Orthorhombic Cs2Cu2SSe from first principles

The starting structure is a guess, made by putting other elements into another crystal's structure, and relaxing or resizing it with learned potentials.

Method
We optimised the atoms and lattice with plane-wave HSE06 in our DFT code, keeping the symmetry. We then ran r2SCAN+SOC (our DFT code) on the result. For comparison we relaxed it with r2SCAN (our DFT code) and the machine-learned potential PET-OMat-S.

Computing times, on virtual CPUs of a shared AMD EPYC server
Method | k-points | One run
HSE06 (our DFT code) | 5×5×5 | 69 s on 4 CPUs
HSE06 (VASP) | 3×3×3 | not given
r2SCAN (our DFT code) | 5×5×5 | 65 s on 1 CPU
r2SCAN+SOC (our DFT code) | 5×5×5 | 94 s on 2 CPUs
HSE12s (VASP) | 3×3×3 | not given
PET-OMat-S | n/a | under 1 s on 1 CPU
One run is the wall time to compute the 6-atom cell from scratch, at fixed geometry with those k-points, plus any analysis of its bands, orbitals and charges, which differs between methods. Semilocal runs correct the energies, forces and stresses of HSE06 (VASP) and HSE12s (VASP) for a coarse k-mesh, and a single run's time leaves them out.

The formation energy's elemental references include the S8 molecule.

Structure
data_Cs2Cu2SSe
_symmetry_space_group_name_H-M 'Amm2'
_symmetry_Int_Tables_number 38
_cell_length_a 5.234
_cell_length_b 5.448
_cell_length_c 15.27
_cell_angle_alpha 90
_cell_angle_beta 90
_cell_angle_gamma 90
loop_
_atom_site_label
_atom_site_fract_x
_atom_site_fract_y
_atom_site_fract_z
S1 0.5 0 0.5246
Cu1 0.2524 0 0.6376
Se1 0 0 0.7593
Cs1 0 0 0.9977
Cs2 0.5 0 0.2924

Properties
Band gap (eV): HSE06 gives 2.76, r2SCAN gives 1.79, r2SCAN+SOC gives 1.86
Formation energy (eV/atom): HSE06 gives −0.891, r2SCAN gives −0.889, PET-OMat-S gives −0.771
Volume per atom (Å³): HSE06 gives 36.29, r2SCAN gives 35.30, PET-OMat-S gives 35.99
Bulk modulus (GPa): PET-OMat-S gives 15
Harmonic-mean electron mass (m_e): r2SCAN gives 0.384, r2SCAN+SOC gives 0.406
Shear modulus (GPa): PET-OMat-S gives 6
Debye temperature from elasticity (K): PET-OMat-S gives 128

In HSE06 the gap is direct; the valence edge is mainly Cu d.

Stability
At 0 K, PBEsol in our DFT code finds no imaginary vibration at the zone centre.